Relaxed surfaces of RbHf4N5 (P-6m2)

Miller indices refer to the conventional cell with roughly a = 3.2 Å, c = 14.8 Å. A slab's termination, or an adsorbate's site, needn't be the most stable one. Unless it was free, the lattice is the bulk crystal's, which may come from another functional.

A (0001) slab (8 Hf, 10 N and 2 Rb atoms), relaxed in r2SCAN:
20
Lattice="3.2392 0 0 0 5.6105 0 0 0 30.6203" pbc="T T F"
Rb 0 0.065 8.039
N 0 1.838 10.306
N 1.62 4.694 10.258
Hf 1.62 0.937 11.226
Hf 0 3.72 11.152
N 1.62 2.811 12.671
N 0 5.594 12.701
Hf 0 1.868 13.942
Hf 1.62 4.663 13.928
N 1.62 0.928 15.314
N 0 3.733 15.306
Hf 0 1.858 16.692
Hf 1.62 4.674 16.678
N 0 0.005 17.95
N 1.62 2.788 17.919
Hf 0 3.742 19.395
Hf 1.62 0.915 19.469
N 1.62 4.643 20.314
N 0 1.888 20.362
Rb 1.62 2.87 22.581

A (10-10) slab (16 Hf, 20 N and 4 Rb atoms), relaxed in r2SCAN with the first 16 atoms held:
40
Lattice="3.2392 0 0 0 14.7203 0 0 0 28.9911" pbc="T T F"
Hf 1.62 3.269 12.625
N 1.62 7.36 12.625
Hf 1.62 11.451 12.625
Rb 0 0 13.56
N 0 4.715 13.56
N 0 10.006 13.56
N 1.62 2.294 14.496
Hf 1.62 5.981 14.496
Hf 1.62 8.739 14.496
N 1.62 12.426 14.496
Hf 0 3.269 15.431
N 0 7.36 15.431
Hf 0 11.451 15.431
Rb 1.62 0 16.366
N 1.62 4.715 16.366
N 1.62 10.006 16.366
Rb 0 0 7.593
N 1.62 2.268 8.961
N 1.62 12.453 8.961
Hf 0 3.148 9.795
Hf 0 11.572 9.795
Rb 1.62 0 10.693
N 1.62 4.771 10.85
N 1.62 9.95 10.85
N 0 2.301 11.684
Hf 0 5.878 11.676
Hf 0 8.843 11.676
N 0 12.419 11.684
Hf 0 5.978 17.249
Hf 0 8.742 17.249
N 0 2.346 17.333
N 0 12.374 17.333
Hf 1.62 3.444 18.094
Hf 1.62 11.277 18.094
N 1.62 7.36 18.181
N 0 4.661 19.186
N 0 10.059 19.186
Hf 1.62 6.001 19.921
Hf 1.62 8.72 19.921
N 0 7.36 20.594

A (10-11) slab (16 Hf, 20 N and 4 Rb atoms), relaxed in r2SCAN with the first 17 atoms held:
40
Lattice="3.2392 0 0 1.6196 14.9852 0 0 0 28.7895" pbc="T T F"
Rb 1.62 13.935 12.113
N 1.62 6.355 12.573
N 3.239 11.506 12.602
N 3.239 3.581 12.996
Hf 1.62 10.373 13.338
N 1.62 1.028 13.461
N 3.239 8.778 13.986
Hf 1.62 4.65 14.151
Hf 3.239 1.811 14.562
Hf 1.62 7.36 14.668
Rb 3.239 13.41 14.869
N 3.239 5.83 15.328
N 1.62 10.981 15.358
N 1.62 3.056 15.752
Hf 3.239 9.848 16.094
N 3.239 0.503 16.217
N 1.62 8.253 16.742
N 1.62 2.029 8.075
Rb 3.239 14.213 8.512
Hf 3.239 2.676 8.979
N 1.62 11.968 9.906
N 1.62 4.098 10.405
Hf 3.239 10.992 10.584
N 3.239 1.46 10.712
N 1.62 9.202 11.342
Hf 3.239 5.008 11.376
Hf 1.62 2.205 11.728
Hf 3.239 7.968 11.938
Hf 3.239 4.119 16.848
Hf 1.62 1.469 17.208
Hf 3.239 6.836 17.362
N 1.62 5.296 18.027
Rb 1.62 12.7 18.136
N 3.239 10.393 18.182
N 3.239 2.468 18.483
Hf 1.62 9.121 18.688
Hf 1.62 3.612 19.477
N 3.239 7.738 19.522
Hf 1.62 6.285 19.993
N 3.239 4.828 20.392

A (20-21) slab (32 Hf, 40 N and 8 Rb atoms), relaxed in r2SCAN with the first 42 atoms held:
80
Lattice="3.2392 0 0 1.6196 29.5739 0 0 0 29.8781" pbc="T T F"
N 3.239 16.583 12.139
N 1.62 6.883 12.154
Rb 1.62 29.042 12.387
Hf 1.62 10.956 12.542
Hf 3.239 20.253 12.489
N 3.239 4.161 12.834
Hf 3.239 22.999 12.75
N 3.239 26.669 13.1
Hf 1.62 17.465 13.162
N 3.239 9.428 13.336
N 1.62 1.663 13.535
N 1.62 21.537 13.55
Rb 3.239 14.122 13.783
Hf 1.62 5.333 13.885
Hf 1.62 25.61 13.938
Hf 1.62 8.079 14.147
N 3.239 18.815 14.23
N 1.62 11.749 14.496
Hf 3.239 2.545 14.559
N 3.239 24.082 14.732
N 3.239 6.617 14.947
N 1.62 16.317 14.931
Rb 3.239 28.776 15.179
Hf 3.239 10.69 15.335
Hf 1.62 19.987 15.281
Hf 1.62 22.733 15.543
N 1.62 3.895 15.627
N 1.62 26.403 15.893
Hf 3.239 17.199 15.955
N 1.62 9.162 16.128
N 3.239 1.397 16.328
N 3.239 21.271 16.343
Rb 1.62 13.856 16.576
Hf 3.239 5.067 16.678
Hf 3.239 25.344 16.731
Hf 3.239 7.813 16.939
N 1.62 18.549 17.023
N 3.239 11.483 17.289
Hf 1.62 2.279 17.351
N 1.62 23.816 17.525
N 1.62 6.351 17.739
N 3.239 16.051 17.724
Rb 3.239 14.739 7.842
N 1.62 2.153 8.076
Rb 3.239 28.978 8.818
Hf 3.239 2.882 8.917
N 1.62 12.309 9.001
N 1.62 16.863 9.44
Hf 3.239 11.349 9.736
N 1.62 4.433 10.202
Hf 3.239 17.659 10.357
N 1.62 26.841 10.374
N 1.62 9.622 10.642
N 3.239 1.835 10.757
Rb 1.62 14.413 10.918
Hf 3.239 5.439 11.08
Hf 3.239 25.931 11.146
Hf 3.239 8.434 11.356
N 1.62 19.177 11.566
Hf 1.62 2.677 11.696
N 3.239 12.006 11.702
N 1.62 24.216 12.059
Hf 1.62 10.286 17.965
Hf 3.239 19.702 18.024
Hf 3.239 22.453 18.285
N 3.239 3.578 18.406
Hf 1.62 17.083 18.603
Rb 1.62 28.363 18.661
N 3.239 26.049 18.764
N 3.239 8.955 18.957
N 1.62 20.977 19.081
Hf 1.62 4.808 19.333
Hf 1.62 24.841 19.388
Hf 1.62 7.535 19.58
N 3.239 18.179 19.809
N 3.239 6.104 20.122
N 3.239 23.551 20.357
Hf 1.62 19.439 20.678
Hf 1.62 22.144 20.945
N 3.239 20.721 21.479

A (20-23) slab (32 Hf, 40 N and 8 Rb atoms), relaxed in r2SCAN with the first 32 atoms held:
80
Lattice="3.2392 0 0 1.6196 30.6198 0 0 0 28.9803" pbc="T T F"
Hf 3.239 7.375 12.419
Hf 1.62 25.42 12.714
N 1.62 5.792 12.939
Hf 1.62 19.647 13.009
N 3.239 2.991 13.111
Rb 1.62 13.382 13.163
Hf 3.239 16.783 13.163
N 3.239 23.774 13.216
N 1.62 0.407 13.344
N 3.239 10.92 13.432
Hf 1.62 22.299 13.767
Hf 1.62 9.725 14.063
N 3.239 20.716 14.287
Hf 1.62 3.952 14.358
Hf 3.239 1.087 14.512
N 1.62 17.915 14.459
Rb 3.239 28.307 14.512
N 3.239 8.078 14.565
N 3.239 15.331 14.693
N 1.62 25.844 14.781
Hf 1.62 6.604 15.116
Hf 3.239 24.649 15.412
N 3.239 5.021 15.636
Hf 3.239 18.876 15.706
N 1.62 2.22 15.808
Rb 3.239 12.611 15.861
Hf 1.62 16.012 15.86
N 1.62 23.003 15.913
N 1.62 30.255 16.042
N 1.62 10.149 16.129
Hf 3.239 21.528 16.465
Hf 3.239 8.954 16.76
N 1.62 1.757 8.061
Rb 3.239 29.53 8.068
Hf 3.239 2.358 9.004
Rb 3.239 13.252 8.962
N 3.239 15.924 9.308
N 1.62 27.172 9.349
N 1.62 18.948 9.554
Hf 1.62 16.789 10.016
Hf 3.239 26.151 9.98
Hf 3.239 19.868 10.253
N 1.62 3.704 10.548
N 1.62 24.337 10.633
N 3.239 1.065 10.655
N 1.62 11.443 10.676
Hf 3.239 23.032 11.131
Hf 3.239 10.485 11.375
Rb 1.62 29.036 11.549
Hf 3.239 4.518 11.589
Hf 1.62 1.718 11.729
N 1.62 21.458 11.709
N 1.62 8.685 11.971
N 3.239 18.809 12.047
N 3.239 26.566 12.028
N 1.62 16.186 12.077
Hf 3.239 3.185 16.998
N 1.62 19.943 16.962
Hf 1.62 0.513 17.116
N 3.239 17.146 17.151
N 1.62 7.355 17.265
N 1.62 14.576 17.481
N 3.239 25.031 17.527
Hf 3.239 5.857 17.746
Rb 1.62 27.322 17.693
Hf 1.62 23.709 17.925
N 1.62 4.259 18.27
N 3.239 1.388 18.477
Hf 3.239 15.375 18.463
Hf 1.62 18.119 18.548
N 3.239 22.27 18.644
N 3.239 9.318 18.899
Hf 1.62 20.794 18.997
Rb 1.62 11.623 19.17
Hf 1.62 8.013 19.283
N 3.239 19.318 19.341
Hf 1.62 2.449 19.564
N 3.239 6.552 19.981
Hf 1.62 5.066 20.317
N 3.239 3.577 20.583

A (21-30) slab (40 Hf, 50 N and 10 Rb atoms), relaxed in r2SCAN with the first 36 atoms held:
100
Lattice="8.5702 0 0 0 14.7203 0 0 0 27.2097" pbc="T T F"
Hf 3.061 3.269 11.838
N 3.061 7.36 11.838
Hf 3.061 11.451 11.838
Rb 4.897 0 12.191
N 4.897 4.715 12.191
N 4.897 10.006 12.191
N 6.734 2.294 12.545
Hf 6.734 5.981 12.545
Hf 6.734 8.739 12.545
N 6.734 12.426 12.545
Hf 0 3.269 12.898
N 0 7.36 12.898
Hf 0 11.451 12.898
Rb 1.836 0 13.251
N 1.836 4.715 13.251
N 1.836 10.006 13.251
N 3.673 2.294 13.605
Hf 3.673 5.981 13.605
Hf 3.673 8.739 13.605
N 3.673 12.426 13.605
Hf 5.509 3.269 13.958
N 5.509 7.36 13.958
Hf 5.509 11.451 13.958
Rb 7.346 0 14.312
N 7.346 4.715 14.312
N 7.346 10.006 14.312
N 0.612 2.294 14.665
Hf 0.612 5.981 14.665
Hf 0.612 8.739 14.665
N 0.612 12.426 14.665
Hf 2.449 3.269 15.019
N 2.449 7.36 15.019
Hf 2.449 11.451 15.019
Rb 4.285 0 15.372
N 4.285 4.715 15.372
N 4.285 10.006 15.372
Rb 0.743 0 7.045
Rb 5.799 0 8.348
N 2.012 2.45 8.256
N 2.012 12.27 8.256
Hf 3.635 3.473 8.833
Hf 3.635 11.248 8.833
N 5.456 4.809 9.155
N 5.456 9.911 9.155
N 7.453 2.169 9.392
N 7.453 12.552 9.392
Hf 7.23 5.922 9.475
Hf 7.23 8.798 9.475
Hf 0.655 3.129 9.611
Hf 0.655 11.592 9.611
Rb 2.573 0 9.791
N 0.316 7.36 9.959
N 2.58 4.704 10.137
N 2.58 10.016 10.137
N 4.295 2.313 10.327
N 4.295 12.407 10.327
Hf 4.328 5.907 10.533
Hf 4.328 8.813 10.533
Hf 6.234 3.144 10.636
Hf 6.234 11.576 10.636
N 6.159 7.36 10.805
Rb 8.04 0 11.046
N 7.944 4.712 11.112
N 7.944 10.008 11.112
Hf 1.201 5.965 11.31
Hf 1.201 8.756 11.31
N 1.254 2.32 11.459
N 1.254 12.4 11.459
Hf 6.153 5.978 15.607
Hf 6.153 8.743 15.607
N 6.119 2.313 15.768
N 6.119 12.407 15.768
N 7.956 7.36 16.009
Hf 7.99 3.165 16.222
Hf 7.99 11.555 16.222
N 1.235 4.657 16.388
N 1.235 10.063 16.388
Rb 1.392 0 16.824
N 3.081 2.363 16.817
N 3.081 12.357 16.817
Hf 2.947 5.987 16.898
Hf 2.947 8.733 16.898
Hf 4.845 3.436 16.973
Hf 4.845 11.284 16.973
N 4.857 7.36 17.201
N 6.687 4.791 17.407
N 6.687 9.929 17.407
Hf 8.52 6.014 17.821
N 1.613 7.36 17.814
Hf 8.52 8.707 17.821
N 0.183 2.335 17.905
N 0.183 12.385 17.905
Hf 1.854 3.418 18.065
Hf 1.854 11.302 18.065
N 3.855 4.694 18.45
N 3.855 10.026 18.45
Hf 5.536 5.92 18.661
Hf 5.536 8.8 18.661
Rb 7.197 0 18.786
N 7.235 7.36 18.948
